Relaxed structures from a DFT study of interstitial H in a stack of amorphous Al2O3 between Pt(111) electrodes

They can include metastable forms and reference structures, such as a clean host or a free molecule. Learned potentials proposed many of the starting structures, and made any amorphous part.

A periodic cell (Al58HO87Pt75), relaxed in r2SCAN:
221
Lattice="10.0476 0 0 0.3865 10.0402 0 0.6893 0.0438 27.5804" pbc="T T T"
Pt 5.855 3.081 0.028
Pt 8.734 3.857 0.005
Pt 1.325 4.51 0.049
Pt 6.666 5.797 0.046
Pt 2.065 7.198 0.048
Pt 10.218 9.218 0.034
Pt 7.902 1.139 0.093
Pt 0.535 1.809 0.098
Pt 3.145 2.508 0.087
Pt 4.71 7.854 0.157
Pt 8.207 5.391 2.231
Pt 6.585 0.032 2.267
Pt 4.728 2.047 2.347
Pt 7.435 2.724 2.314
Pt 5.47 4.701 2.281
Pt 6.247 7.385 2.307
Pt 8.94 8.073 2.259
Pt 9.352 0.694 2.37
Pt 2.021 1.364 2.401
Pt 10.141 3.382 2.357
Pt 2.785 4.034 2.395
Pt 0.837 6.06 2.355
Pt 3.522 6.697 2.385
Pt 1.612 8.735 2.371
Pt 4.287 9.411 2.386
Pt 7.761 6.928 4.498
Pt 8.519 9.62 4.54
Pt 0.818 0.267 4.628
Pt 6.231 1.576 4.616
Pt 8.956 2.256 4.592
Pt 4.309 3.599 4.624
Pt 6.993 4.246 4.555
Pt 9.682 4.939 4.577
Pt 2.335 5.642 4.62
Pt 5.053 6.291 4.568
Pt 10.43 7.635 4.587
Pt 5.831 8.963 4.586
Pt 3.518 0.938 4.653
Pt 1.601 2.959 4.689
Pt 3.098 8.31 4.672
Pt 7.737 1.154 6.837
Pt 8.503 3.794 6.809
Pt 3.862 5.182 6.829
Pt 6.566 5.837 6.755
Pt 9.246 6.515 6.802
Pt 7.343 8.55 6.784
Pt 10.066 9.226 6.832
Pt 5.017 0.492 6.931
Pt 0.436 1.856 6.898
Pt 5.81 3.133 6.896
Pt 1.154 4.538 6.892
Pt 1.881 7.199 6.912
Pt 4.651 7.862 6.863
Pt 3.148 2.487 6.976
Pt 2.692 9.864 6.959
Pt 8.858 8.139 9.025
Pt 9.184 0.774 9.123
Pt 5.379 4.695 9.101
Pt 8.074 5.352 9.058
Pt 3.467 6.742 9.122
Pt 6.196 7.346 9.057
Pt 6.532 0.06 9.223
Pt 7.256 2.71 9.239
Pt 9.944 3.4 9.202
Pt 2.641 4.09 9.18
Pt 0.717 6.122 9.182
Pt 4.218 9.431 9.177
Pt 1.836 1.487 9.281
Pt 1.514 8.845 9.254
Pt 4.547 2.063 9.396
O 6.502 7.309 11.109
Al 9.24 4.698 11.289
Al 3.514 5.566 11.263
O 1.276 8.853 11.348
O 10.297 6.113 11.38
Al 6.341 9.035 11.356
O 4.719 2.225 11.531
Al 6.14 3.345 11.862
O 5.131 5.006 11.95
O 1.925 1.654 11.992
O 4.704 9.427 12.008
O 7.437 2.168 12.156
O 2.724 4.26 12.188
O 7.599 4.653 12.223
Al 1.252 7.279 12.168
O 2.99 7.006 12.251
Al 1.056 0.194 12.42
O 9.896 3.492 12.442
Al 6.554 6.239 12.492
O 7.624 9.336 12.544
Al 3.834 1.074 12.666
Al 1.524 3.201 13.019
Al 3.988 8.214 13.192
Al 7.038 0.88 13.308
Al 4.128 4.073 13.297
O 9.993 10.053 13.301
Al 8.379 3.224 13.384
O 5.418 7.188 13.522
O 7.993 6.815 13.565
Al 8.874 8.435 13.573
O 2.837 9.925 13.648
O 5.685 3.366 13.763
O 10.668 7.645 13.811
O 5.385 0.839 13.893
O 3.317 2.346 14.041
O 8.025 1.808 14.505
O 1.541 4.301 14.542
O 3.912 5.27 14.508
O 0.653 2.01 14.752
O 8.86 4.299 14.791
O 3.436 7.851 14.936
Al 9.352 0.652 14.967
Al 7.947 5.778 15.02
Al 5.058 2.185 15.062
O 8.503 9.253 15.122
Al 2.221 1.039 15.175
Al 4.943 6.664 15.204
Al 1.705 8.111 15.166
Al 10.369 3.661 15.668
O 6.322 5.448 15.65
Al 2.837 4.666 15.753
O 1.298 9.715 15.838
O 4.026 0.837 16.08
O 5.963 8.039 16.06
O 8.582 6.846 16.217
O 4.006 3.37 16.411
O 6.274 2.747 16.481
Al 7.693 8.518 16.517
O 9.042 1.019 16.724
O 1.415 7.221 16.717
O 4.038 5.894 16.796
Al 5.096 9.379 16.805
Al 5.469 4.447 16.854
O 1.872 1.604 16.978
Al 7.857 2.258 17.018
O 1.531 4.348 16.97
O 9.191 3.468 17.202
Al 0.512 0.625 17.45
Al 9.83 6.994 17.41
Al 3.458 2.022 17.554
Al 2.965 6.992 17.626
O 6.685 9.79 17.625
H 9.209 4.348 17.666
O 3.753 8.602 17.733
O 8.975 8.484 17.952
O 9.756 5.692 18.527
O 5.851 4.788 18.597
O 4.23 0.764 18.722
Al 1.751 4.319 18.73
O 7.581 1.96 18.773
O 3.066 3.022 19.02
O 2.439 5.984 18.995
Al 6.125 0.891 19.113
O 10.37 0.925 19.201
Al 8.149 8.535 19.512
Al 3.893 9.143 19.47
O 7.439 6.894 19.654
Al 9.179 2.441 19.772
Al 5.799 6.233 19.753
O 4.509 7.405 19.887
O 2.165 8.578 19.896
O 10.682 3.593 19.965
Al 6.414 3.706 19.954
Al 8.811 5.626 19.984
O 8.145 3.988 20.098
O 5.485 2.267 20.253
O 7.05 9.728 20.32
Al 3.712 1.95 20.408
Al 2.748 6.876 20.536
Al 0.918 9.742 20.53
O 9.394 9.045 20.605
O 3.617 0.133 20.982
O 5.877 5.048 21.108
O 8.779 1.587 21.283
O 9.529 6.257 21.372
O 2.304 5.409 21.498
Al 1.348 3.894 21.59
Al 7.815 0.08 21.725
O 2.717 2.678 21.725
O 3.164 7.563 22.171
O 1.558 10.031 22.182
Al 3.193 9.302 22.314
O 10.118 3.434 22.75
Al 6.241 5.195 22.848
Al 8.984 7.055 22.779
Al 8.598 2.392 22.893
O 8.661 8.854 22.935
O 7.125 1.197 23.086
Al 2.949 5.975 23.121
O 7.215 6.697 23.146
O 7.507 3.947 23.318
Al 3.147 2.824 23.476
O 4.794 2.661 23.594
O 4.694 5.587 23.687
O 2.28 4.382 23.79
Al 1.144 0.483 23.989
O 9.439 1.176 24.045
O 3.369 9.813 23.98
O 9.996 6.607 24.101
Al 6.04 1.815 24.377
O 1.827 2.067 24.428
Al 0.807 3.56 24.383
Al 9.144 9.609 24.468
O 2.664 6.82 24.706
Al 6.98 7.399 24.795
O 10.842 9.099 24.854
O 5.266 7.857 25.029
Al 7.842 4.241 25.076
Al 1.033 7.338 25.23
Al 4.279 6.348 25.335
Al 4.472 9.475 25.335
O 5.461 0.507 25.39
O 9.517 3.889 25.427
O 8.034 8.649 25.442
O 7.198 5.809 25.537
O 6.845 2.89 25.565
Pt 4.604 5.227 27.485
Pt 10.188 6.599 27.5
Pt 3.495 9.913 27.545
Pt 5.814 0.51 27.561
Pt 8.196 8.555 27.557

A periodic cell (Al58O87Pt75), relaxed in r2SCAN:
220
Lattice="10.0476 0 0 0.3865 10.0402 0 0.6893 0.0438 27.5804" pbc="T T T"
Pt 5.876 3.094 0.012
Pt 8.738 3.868 0.023
Pt 10.242 9.231 0.04
Pt 7.923 1.156 0.093
Pt 0.557 1.819 0.122
Pt 3.167 2.515 0.104
Pt 1.335 4.513 0.08
Pt 6.678 5.819 0.063
Pt 2.08 7.207 0.08
Pt 4.736 7.875 0.164
Pt 6.592 0.02 2.259
Pt 7.447 2.711 2.305
Pt 5.484 4.681 2.281
Pt 8.218 5.379 2.25
Pt 6.252 7.375 2.32
Pt 8.945 8.067 2.265
Pt 9.365 0.678 2.385
Pt 2.033 1.351 2.441
Pt 4.739 2.03 2.351
Pt 10.153 3.363 2.381
Pt 2.795 4.014 2.427
Pt 0.848 6.046 2.379
Pt 3.536 6.681 2.397
Pt 1.622 8.726 2.393
Pt 4.297 9.402 2.402
Pt 7.769 6.894 4.508
Pt 8.535 9.583 4.542
Pt 6.252 1.536 4.609
Pt 8.987 2.215 4.603
Pt 4.325 3.56 4.636
Pt 7.017 4.199 4.551
Pt 9.702 4.903 4.594
Pt 2.346 5.609 4.638
Pt 5.063 6.253 4.579
Pt 10.445 7.608 4.602
Pt 5.845 8.929 4.601
Pt 0.843 0.238 4.681
Pt 3.537 0.902 4.691
Pt 3.114 8.281 4.692
Pt 1.621 2.915 4.75
Pt 6.594 5.775 6.747
Pt 7.795 1.096 6.823
Pt 8.56 3.734 6.816
Pt 3.879 5.131 6.839
Pt 9.278 6.467 6.808
Pt 7.377 8.49 6.793
Pt 5.052 0.441 6.949
Pt 5.842 3.076 6.876
Pt 1.188 4.502 6.928
Pt 1.913 7.164 6.936
Pt 4.679 7.816 6.88
Pt 10.101 9.175 6.856
Pt 0.505 1.804 7.008
Pt 3.171 2.427 7.042
Pt 2.725 9.815 7.039
Pt 8.12 5.293 9.048
Pt 8.917 8.084 9.039
Pt 5.434 4.637 9.089
Pt 3.51 6.688 9.141
Pt 6.238 7.263 9.053
Pt 9.242 0.723 9.151
Pt 7.321 2.644 9.192
Pt 9.999 3.372 9.248
Pt 2.705 4.068 9.22
Pt 0.758 6.08 9.215
Pt 4.271 9.364 9.226
Pt 6.984 10.032 9.197
Pt 1.573 8.809 9.32
Pt 4.615 2.018 9.368
Pt 1.908 1.456 9.489
O 6.559 7.154 11.107
Al 9.201 4.715 11.319
Al 3.397 5.459 11.31
Al 6.391 8.878 11.286
O 10.253 6.137 11.412
O 1.311 8.842 11.368
O 4.746 2.194 11.461
O 2.122 1.359 11.574
Al 6.098 3.346 11.871
O 4.766 9.326 11.866
O 7.395 2.137 12.043
O 5.03 4.94 11.969
O 7.538 4.61 12.205
O 2.986 6.958 12.234
Al 1.256 7.278 12.197
O 2.578 4.216 12.329
Al 1.058 0.241 12.49
Al 3.85 0.987 12.506
O 9.844 3.514 12.469
Al 6.507 6.156 12.54
O 7.595 9.187 12.533
Al 6.995 0.787 13.125
Al 3.981 8.203 13.151
O 9.953 9.759 13.207
Al 1.367 3.254 13.277
Al 4.063 4.009 13.348
Al 8.338 3.091 13.37
O 5.394 7.149 13.529
O 2.995 9.871 13.518
O 7.986 6.68 13.644
Al 8.88 8.273 13.558
O 5.371 0.808 13.786
O 5.686 3.354 13.751
O 0.669 7.499 13.873
O 0.854 1.623 13.996
O 3.331 2.343 13.967
O 8.045 1.565 14.309
O 3.821 5.227 14.547
Al 9.376 0.487 14.829
O 1.337 4.139 14.841
O 8.644 3.998 14.883
O 3.427 7.856 14.926
Al 2.299 1.038 15.005
Al 5.107 2.138 15.018
Al 7.968 5.615 15.063
Al 4.903 6.681 15.223
Al 1.704 8.101 15.209
O 8.604 9 15.154
O 6.338 5.533 15.714
O 1.334 9.789 15.723
Al 2.79 4.642 15.848
O 3.992 0.865 15.995
O 5.942 8.135 16.046
Al 10.084 4.28 16.131
O 9.263 5.962 16.194
O 6.321 2.789 16.399
O 4.01 3.407 16.463
Al 7.546 8.823 16.511
O 8.982 0.983 16.561
O 1.83 1.814 16.696
O 4.07 5.955 16.794
O 1.452 7.407 16.842
Al 5.016 9.456 16.795
Al 5.472 4.474 16.873
Al 7.926 2.348 16.998
O 1.557 4.668 17.135
Al 0.503 0.867 17.298
Al 3.347 2.114 17.543
O 9.313 3.342 17.501
Al 9.9 6.933 17.468
O 6.621 9.992 17.519
Al 3.006 7.03 17.664
O 8.672 8.225 17.781
O 3.776 8.638 17.763
O 4.174 0.83 18.647
O 5.829 4.849 18.612
O 7.527 2.009 18.73
Al 1.653 4.56 18.872
O 10.06 5.97 18.873
O 2.939 3.062 19.026
Al 6.08 0.991 19.067
O 10.433 0.992 19.06
O 2.652 6.06 19.09
Al 8.114 8.501 19.466
Al 3.914 9.236 19.482
Al 9.179 2.619 19.559
Al 5.793 6.287 19.793
O 7.462 6.88 19.761
O 2.211 8.666 19.95
Al 6.391 3.768 19.957
O 4.597 7.552 19.965
O 10.651 3.708 20.058
O 8.11 4.063 20.094
Al 8.866 5.658 20.091
O 5.429 2.338 20.216
O 7.038 9.763 20.212
Al 3.648 2.071 20.412
O 9.412 9.095 20.439
Al 0.92 9.857 20.447
Al 2.81 6.99 20.594
O 3.616 0.263 20.974
O 5.82 5.088 21.136
O 8.813 1.657 21.154
O 2.267 5.532 21.549
Al 7.829 0.158 21.599
O 9.491 6.186 21.561
Al 1.309 4.011 21.66
O 2.696 2.796 21.759
O 1.149 0.086 22.139
O 3.199 7.658 22.229
Al 3.175 9.405 22.28
Al 8.591 2.447 22.788
O 10.086 3.495 22.793
Al 8.922 7.112 22.849
O 8.671 8.928 22.833
Al 6.199 5.259 22.867
O 7.105 1.278 22.972
Al 2.927 6.063 23.158
O 7.151 6.776 23.198
O 7.476 4.011 23.312
Al 3.128 2.908 23.501
O 4.776 2.741 23.627
O 4.658 5.65 23.735
O 2.237 4.459 23.822
Al 1.114 0.565 23.947
O 9.401 1.238 23.989
O 3.35 9.9 23.959
O 9.892 6.723 24.222
Al 6.051 1.864 24.324
O 1.806 2.129 24.448
Al 0.776 3.606 24.411
Al 9.124 9.66 24.39
O 2.623 6.894 24.746
O 10.824 9.19 24.83
Al 6.946 7.442 24.853
Al 7.833 4.279 25.058
O 5.233 7.908 25.109
O 5.468 0.553 25.349
Al 1.005 7.447 25.265
Al 4.452 9.556 25.309
Al 4.234 6.399 25.379
O 8.021 8.721 25.404
O 9.504 3.952 25.47
O 6.861 2.908 25.55
O 7.185 5.838 25.569
Pt 5.836 0.53 27.541
Pt 4.61 5.235 27.511
Pt 10.195 6.613 27.537
Pt 8.219 8.589 27.537
Pt 3.518 9.928 27.556

A periodic cell (Al58HO87Pt75), relaxed in HSE06:
221
Lattice="10.0476 0 0 0.3865 10.0402 0 0.6893 0.0438 27.5804" pbc="T T T"
Pt 5.892 2.955 0.013
Pt 6.685 5.681 0.019
Pt 2.137 7.142 0.014
Pt 2.833 9.807 0.036
Pt 1.374 4.435 0.087
Pt 4.799 7.751 0.138
Pt 10.259 9.138 0.132
Pt 7.928 1.078 0.179
Pt 0.559 1.738 0.226
Pt 3.159 2.439 0.171
Pt 8.268 5.364 2.176
Pt 7.572 2.685 2.324
Pt 5.553 4.625 2.273
Pt 0.874 6.057 2.312
Pt 6.219 7.303 2.302
Pt 8.918 8.026 2.264
Pt 7.03 9.987 2.291
Pt 4.856 1.986 2.368
Pt 10.209 3.344 2.417
Pt 3.523 6.632 2.371
Pt 1.651 8.701 2.437
Pt 4.359 9.353 2.414
Pt 9.416 0.63 2.494
Pt 2.092 1.295 2.544
Pt 2.84 3.953 2.456
Pt 7.74 6.917 4.44
Pt 7.074 4.218 4.504
Pt 9.698 4.937 4.53
Pt 5.003 6.256 4.547
Pt 6.401 1.546 4.618
Pt 4.363 3.572 4.629
Pt 2.293 5.632 4.577
Pt 10.441 7.641 4.593
Pt 5.901 8.936 4.61
Pt 8.635 9.577 4.616
Pt 3.655 0.924 4.71
Pt 9.119 2.204 4.7
Pt 3.126 8.308 4.698
Pt 0.958 0.232 4.828
Pt 1.678 2.907 4.813
Pt 6.54 5.876 6.665
Pt 9.232 6.555 6.738
Pt 5.84 3.157 6.829
Pt 8.517 3.78 6.785
Pt 3.806 5.255 6.788
Pt 7.38 8.586 6.783
Pt 7.813 1.153 6.87
Pt 1.122 4.557 6.87
Pt 1.869 7.221 6.905
Pt 4.679 7.909 6.874
Pt 5.069 0.492 6.954
Pt 10.193 9.278 6.955
Pt 3.273 2.506 7.094
Pt 0.628 1.865 7.158
Pt 2.844 9.874 7.164
Pt 8.028 5.442 8.949
Pt 5.338 4.789 9.014
Pt 6.157 7.427 9.045
Pt 8.832 8.244 9.013
Pt 2.623 4.253 9.146
Pt 3.459 6.871 9.107
Pt 6.491 0.148 9.22
Pt 9.097 0.897 9.204
Pt 7.158 2.801 9.197
Pt 9.857 3.534 9.187
Pt 0.707 6.285 9.17
Pt 4.438 2.186 9.449
Pt 1.44 9.006 9.393
Pt 4.08 9.561 9.419
Pt 1.717 1.678 9.629
O 6.54 7.266 11.07
Al 3.418 5.518 11.233
Al 9.233 4.754 11.257
Al 6.384 8.988 11.271
O 10.234 6.211 11.354
O 1.341 8.93 11.416
O 4.713 2.277 11.52
O 1.995 1.61 11.764
Al 6.117 3.411 11.778
O 4.728 9.413 11.845
O 5.06 5.017 11.941
O 7.385 2.19 12.054
O 7.563 4.684 12.142
O 2.977 6.998 12.214
Al 1.248 7.327 12.161
O 2.637 4.273 12.283
O 9.869 3.533 12.407
Al 1.044 0.296 12.54
Al 6.499 6.233 12.468
Al 3.861 1.067 12.571
O 7.564 9.281 12.554
Al 1.445 3.164 13.085
Al 3.96 8.236 13.128
Al 6.985 0.875 13.158
O 9.922 9.847 13.228
Al 8.349 3.156 13.29
Al 4.103 4.082 13.291
O 5.377 7.196 13.513
O 2.995 9.918 13.544
O 7.948 6.789 13.605
Al 8.856 8.375 13.564
O 5.365 0.862 13.827
O 5.698 3.421 13.75
O 0.659 7.572 13.846
O 3.339 2.379 14.001
O 0.832 1.653 14.089
O 8.039 1.672 14.337
O 3.853 5.25 14.55
O 8.663 4.129 14.737
O 1.392 4.155 14.695
Al 9.392 0.607 14.829
O 3.412 7.874 14.929
Al 2.293 1.075 15.033
Al 5.094 2.225 15.004
Al 7.929 5.699 14.984
Al 4.888 6.701 15.2
Al 1.688 8.117 15.201
O 8.601 9.106 15.185
O 6.347 5.58 15.736
Al 10.113 4.414 15.841
Al 2.787 4.601 15.778
O 1.336 9.788 15.773
O 3.993 0.892 16.035
O 9.293 6.075 16.036
O 5.937 8.158 16.04
O 6.303 2.831 16.433
O 4.013 3.417 16.449
Al 7.527 8.839 16.506
O 9.092 1.171 16.563
O 1.842 1.804 16.759
O 4.076 5.958 16.813
O 1.429 7.406 16.845
Al 5.003 9.455 16.786
Al 5.449 4.527 16.878
Al 7.89 2.373 16.99
O 1.516 4.616 17.055
Al 0.555 0.791 17.321
O 9.138 3.647 17.283
Al 9.858 6.934 17.417
Al 3.405 2.073 17.512
O 6.613 10.019 17.513
Al 2.981 7.018 17.66
O 8.641 8.226 17.786
O 3.771 8.63 17.761
H 9.104 4.429 17.881
O 5.833 4.827 18.643
O 4.164 0.81 18.702
O 7.648 1.954 18.725
O 9.778 5.813 18.708
Al 1.746 4.4 18.799
O 3.004 3.037 18.995
O 2.505 6.022 19.045
O 10.411 0.941 19.097
Al 6.141 0.962 19.074
Al 8.116 8.456 19.489
Al 3.902 9.17 19.491
Al 9.179 2.459 19.774
Al 5.777 6.245 19.831
O 7.425 6.859 19.805
O 4.535 7.453 19.919
O 2.194 8.601 19.919
O 10.666 3.624 20.003
Al 6.38 3.758 20.004
O 8.117 3.98 20.126
Al 8.806 5.619 20.119
O 5.479 2.29 20.194
O 7.057 9.728 20.222
Al 3.69 1.958 20.366
O 9.415 9.026 20.459
Al 0.927 9.767 20.479
Al 2.772 6.915 20.572
O 3.641 0.156 20.988
O 5.841 5.046 21.174
O 8.798 1.546 21.254
O 2.306 5.436 21.503
O 9.522 6.182 21.52
Al 1.349 3.921 21.65
Al 7.807 0.063 21.677
O 2.723 2.688 21.697
O 1.561 10.035 22.147
O 3.196 7.572 22.196
Al 3.199 9.313 22.312
O 10.088 3.395 22.754
Al 8.58 2.352 22.889
Al 6.222 5.181 22.928
Al 8.934 7.028 22.869
O 8.676 8.839 22.863
O 7.099 1.176 23.037
Al 2.959 5.964 23.132
O 7.169 6.697 23.212
O 7.491 3.919 23.351
Al 3.136 2.789 23.455
O 4.774 2.601 23.62
O 2.234 4.343 23.716
O 4.665 5.55 23.748
Al 1.128 0.459 23.972
O 9.414 1.135 24.023
O 3.363 9.801 23.987
O 9.909 6.622 24.215
Al 6.03 1.759 24.388
O 1.815 2.038 24.406
Al 0.789 3.511 24.379
Al 9.147 9.552 24.433
O 2.619 6.773 24.697
O 10.841 9.08 24.823
Al 6.94 7.358 24.884
Al 7.845 4.178 25.118
O 5.223 7.824 25.077
Al 1.023 7.337 25.268
O 5.455 0.46 25.43
Al 4.213 6.328 25.407
O 8.026 8.629 25.428
Al 4.44 9.45 25.373
O 9.53 3.833 25.456
O 6.857 2.812 25.575
O 7.178 5.742 25.557
Pt 4.624 5.142 27.54
Pt 10.245 6.552 27.51
Pt 8.256 8.49 27.524
Pt 5.807 0.421 27.56
Pt 9.46 3.863 27.571

A periodic cell (Al58HO87Pt75), relaxed in HSE06:
221
Lattice="10.0476 0 0 0.3865 10.0402 0 0.6893 0.0438 27.5804" pbc="T T T"
Pt 5.891 2.981 0.019
Pt 6.679 5.694 0.003
Pt 2.835 9.81 0.018
Pt 1.378 4.449 0.078
Pt 4.8 7.758 0.107
Pt 10.259 9.141 0.116
Pt 7.93 1.095 0.187
Pt 0.55 1.743 0.229
Pt 3.151 2.447 0.167
Pt 8.262 5.363 2.167
Pt 7.539 2.685 2.337
Pt 5.54 4.634 2.258
Pt 0.856 6.065 2.289
Pt 3.503 6.635 2.345
Pt 6.192 7.303 2.286
Pt 8.889 8.028 2.252
Pt 6.988 9.991 2.28
Pt 4.825 1.993 2.376
Pt 10.184 3.347 2.418
Pt 1.615 8.701 2.405
Pt 4.323 9.35 2.389
Pt 9.383 0.636 2.5
Pt 2.061 1.299 2.523
Pt 2.817 3.961 2.451
Pt 7.687 6.915 4.428
Pt 7.029 4.225 4.504
Pt 9.663 4.944 4.527
Pt 4.953 6.253 4.539
Pt 6.345 1.553 4.635
Pt 4.32 3.572 4.626
Pt 2.25 5.634 4.559
Pt 10.38 7.648 4.576
Pt 5.834 8.931 4.592
Pt 8.552 9.584 4.597
Pt 3.594 0.93 4.682
Pt 9.065 2.224 4.715
Pt 3.066 8.311 4.654
Pt 0.874 0.24 4.792
Pt 1.643 2.906 4.823
Pt 6.466 5.883 6.664
Pt 9.146 6.576 6.731
Pt 8.429 3.805 6.795
Pt 3.741 5.252 6.771
Pt 7.303 8.604 6.771
Pt 5.01 0.499 6.924
Pt 7.74 1.184 6.886
Pt 5.758 3.168 6.85
Pt 1.042 4.58 6.859
Pt 1.79 7.234 6.87
Pt 4.609 7.924 6.855
Pt 10.09 9.301 6.925
Pt 2.714 9.899 7.048
Pt 0.547 1.901 7.153
Pt 3.218 2.487 7.154
Pt 7.927 5.471 8.949
Pt 5.244 4.81 9.013
Pt 8.759 8.28 9.002
Pt 2.533 4.278 9.111
Pt 0.61 6.289 9.138
Pt 3.37 6.906 9.062
Pt 6.081 7.467 9.061
Pt 6.409 0.178 9.247
Pt 9.002 0.92 9.213
Pt 9.739 3.557 9.19
Pt 4.075 9.579 9.239
Pt 7.053 2.832 9.257
Pt 1.405 9.04 9.324
Pt 4.326 2.181 9.529
Pt 1.582 1.745 9.644
O 6.504 7.313 11.072
Al 3.513 5.496 11.166
Al 9.216 4.732 11.28
O 10.228 6.189 11.297
Al 6.39 9.04 11.343
O 1.281 8.891 11.359
O 4.71 2.189 11.607
O 1.678 1.758 11.818
Al 6.159 3.304 11.839
O 5.125 4.968 11.901
O 2.989 6.969 12.145
Al 1.252 7.288 12.103
O 4.772 9.387 12.069
O 7.467 2.161 12.233
O 2.723 4.261 12.181
O 7.582 4.662 12.185
Al 1.032 0.248 12.412
Al 6.556 6.212 12.436
O 9.865 3.6 12.484
O 7.654 9.338 12.535
Al 4.015 0.998 12.807
Al 1.487 3.262 12.982
Al 4.026 8.093 13.102
O 9.589 0.045 13.306
Al 4.141 4.061 13.267
Al 7.136 0.854 13.38
Al 8.36 3.264 13.416
O 7.997 6.816 13.533
O 5.437 7.113 13.5
O 2.459 0.045 13.576
Al 8.884 8.428 13.561
O 5.713 3.391 13.774
O 10.68 7.664 13.763
O 5.473 0.848 13.969
O 3.349 2.354 14.02
O 1.548 4.319 14.533
O 3.924 5.26 14.49
O 8.056 1.854 14.593
O 0.663 2.042 14.734
O 8.853 4.343 14.808
O 3.424 7.875 14.822
Al 9.393 0.664 14.979
Al 7.932 5.813 15.006
Al 2.234 1.097 15.139
Al 5.102 2.236 15.085
Al 1.707 8.121 15.13
O 8.48 9.29 15.087
Al 4.944 6.657 15.19
Al 10.375 3.683 15.654
Al 2.85 4.671 15.736
O 6.327 5.473 15.678
O 1.328 9.736 15.793
O 5.947 8.063 16.025
O 4.035 0.862 16.074
O 8.588 6.898 16.172
O 4.024 3.387 16.41
O 6.286 2.772 16.502
Al 7.683 8.546 16.496
O 9.074 0.986 16.735
O 1.412 7.249 16.695
O 4.021 5.924 16.765
Al 5.093 9.397 16.79
Al 5.479 4.463 16.865
O 1.886 1.625 16.953
Al 7.884 2.24 16.965
O 1.546 4.359 16.958
O 9.22 3.446 17.175
Al 0.551 0.637 17.445
Al 9.818 7.006 17.386
Al 3.474 2.022 17.538
H 9.218 4.321 17.638
Al 2.951 7 17.624
O 6.683 9.806 17.591
O 3.752 8.607 17.715
O 8.953 8.479 17.942
O 9.731 5.701 18.494
O 5.84 4.801 18.609
O 4.239 0.757 18.713
O 7.616 1.941 18.737
Al 1.768 4.304 18.718
O 3.078 3.01 19.005
O 2.436 5.979 18.983
Al 6.156 0.891 19.089
O 10.409 0.911 19.198
Al 8.169 8.522 19.516
Al 3.905 9.129 19.46
O 7.446 6.89 19.662
Al 9.179 2.429 19.76
Al 5.813 6.231 19.772
O 4.517 7.393 19.863
O 2.182 8.558 19.886
O 0.643 3.592 19.955
Al 6.417 3.713 19.953
Al 8.819 5.616 19.969
O 8.148 3.978 20.07
O 5.502 2.262 20.222
O 7.072 9.725 20.299
Al 3.732 1.926 20.381
Al 2.765 6.862 20.527
Al 0.944 9.725 20.524
O 9.416 9.041 20.597
O 3.636 0.111 20.97
O 5.901 5.041 21.124
O 8.771 1.58 21.274
O 9.516 6.24 21.369
O 2.323 5.393 21.483
Al 1.37 3.875 21.589
Al 7.828 0.064 21.719
O 2.742 2.656 21.701
O 3.202 7.536 22.155
O 1.589 9.999 22.174
Al 3.224 9.274 22.312
O 10.129 3.402 22.739
Al 8.98 7.028 22.783
Al 8.607 2.36 22.897
Al 6.263 5.171 22.875
O 8.661 8.826 22.919
O 7.14 1.163 23.102
Al 2.982 5.94 23.106
O 7.222 6.672 23.173
O 7.521 3.91 23.344
Al 3.162 2.782 23.455
O 4.799 2.587 23.617
O 2.289 4.338 23.749
O 4.709 5.547 23.707
Al 1.161 0.445 23.979
O 9.458 1.136 24.027
O 3.394 9.772 23.986
O 9.989 6.596 24.106
Al 6.052 1.764 24.406
O 1.845 2.029 24.407
Al 0.825 3.512 24.365
Al 9.164 9.567 24.449
O 2.667 6.777 24.673
Al 6.993 7.36 24.829
O 10.858 9.072 24.843
O 5.274 7.82 25.047
Al 7.87 4.183 25.104
Al 1.05 7.314 25.214
O 5.467 0.469 25.448
O 9.555 3.829 25.441
Al 4.265 6.321 25.359
O 8.055 8.621 25.444
Al 4.473 9.435 25.365
O 7.222 5.757 25.543
O 6.867 2.835 25.588
Pt 4.624 5.149 27.512
Pt 10.244 6.565 27.475
Pt 8.258 8.496 27.52
Pt 5.821 0.43 27.563
Pt 9.471 3.889 27.561
Pt 2.828 7.187 27.562
